Relaxed surfaces of TbRhP (P-6m2)

Miller indices refer to the conventional cell with roughly a = 4.0 Å, c = 3.8 Å. A slab's termination, or an adsorbate's site, needn't be the most stable one. Unless it was free, the lattice is the bulk crystal's, which may come from another functional.

A (0001) slab (4 P, 4 Rh and 4 Tb atoms), relaxed in RPBE:
12
Lattice="4.0874 0 0 0 7.0795 0 0 0 23.364" pbc="T T F"
Tb 0 6.985 8.048
Rh 0 2.354 9.548
Rh 2.044 5.924 9.544
P 2.044 1.214 9.733
P 0 4.732 9.932
Tb 0 0.031 11.706
Tb 2.044 3.571 11.658
P 2.044 1.192 13.432
P 0 4.754 13.631
Rh 0 2.384 13.82
Rh 2.044 5.893 13.816
Tb 2.044 3.445 15.316

A (0001) slab with C added as an adsorbate (1 C, 8 P, 8 Rh and 8 Tb atoms), relaxed in RPBE with the first 14 atoms held:
25
Lattice="4.0874 7.0795 0 -4.0874 7.0795 0 0 0 23.364" pbc="T T F"
Tb 0 6.985 6.798
Tb 0 14.064 6.798
Rh 0 2.354 8.298
Rh -2.044 5.924 8.294
Rh 2.044 5.924 8.294
Rh 0 9.433 8.298
P -2.044 8.294 8.483
P 2.044 8.294 8.483
P 0 4.732 8.682
P 0 11.811 8.682
Tb -2.044 3.571 10.408
Tb 2.044 3.571 10.408
Tb 0 0.031 10.456
Tb 0 7.11 10.456
P -2.113 8.294 12.186
P 2.113 8.294 12.186
P 0 11.812 12.333
Rh 0 9.345 12.438
Rh -2.054 5.917 12.497
Rh 2.053 5.917 12.497
Rh 0 2.401 12.597
P 0 4.795 12.878
Tb -1.883 10.47 14.156
Tb 1.883 10.47 14.156
C 0 3.87 14.395

A (0001) slab with C added as an adsorbate (1 C, 8 P, 8 Rh and 8 Tb atoms), relaxed in RPBE with the first 14 atoms held:
25
Lattice="4.0874 7.0795 0 -4.0874 7.0795 0 0 0 23.364" pbc="T T F"
Tb 0 6.985 6.798
Tb 0 14.064 6.798
Rh 0 2.354 8.298
Rh -2.044 5.924 8.294
Rh 2.044 5.924 8.294
Rh 0 9.433 8.298
P -2.044 8.294 8.483
P 2.044 8.294 8.483
P 0 4.732 8.682
P 0 11.811 8.682
Tb -2.044 3.571 10.408
Tb 2.044 3.571 10.408
Tb 0 0.031 10.456
Tb 0 7.11 10.456
P 2.154 8.176 12.233
P -2.002 8.284 12.194
P -0.202 4.883 12.287
Rh 0.058 2.434 12.479
Rh -2.207 5.967 12.543
Rh 0.131 9.416 12.539
P -0.033 11.761 12.561
Rh 1.997 5.772 12.676
C 0.6 4.302 13.754
Tb -1.846 3.502 14.099
Tb -1.719 10.116 14.356

A (0001) slab (8 P, 8 Rh and 8 Tb atoms), relaxed in RPBE with the first 14 atoms held:
24
Lattice="4.0874 7.0795 0 -4.0874 7.0795 0 0 0 23.364" pbc="T T F"
Tb 0 6.985 6.798
Tb 0 14.064 6.798
Rh 0 2.354 8.298
Rh -2.044 5.924 8.294
Rh 2.044 5.924 8.294
Rh 0 9.433 8.298
P -2.044 8.294 8.483
P 2.044 8.294 8.483
P 0 4.732 8.682
P 0 11.811 8.682
Tb -2.044 3.571 10.408
Tb 2.044 3.571 10.408
Tb 0 0.031 10.456
Tb 0 7.11 10.456
P -2.044 8.272 12.184
P 2.044 8.272 12.184
P 0 4.756 12.379
P 0 11.835 12.374
Rh 0 2.386 12.571
Rh -2.044 5.894 12.559
Rh 2.044 5.894 12.559
Rh 0 9.465 12.569
Tb -2.042 10.531 14.063
Tb 2.042 10.531 14.063
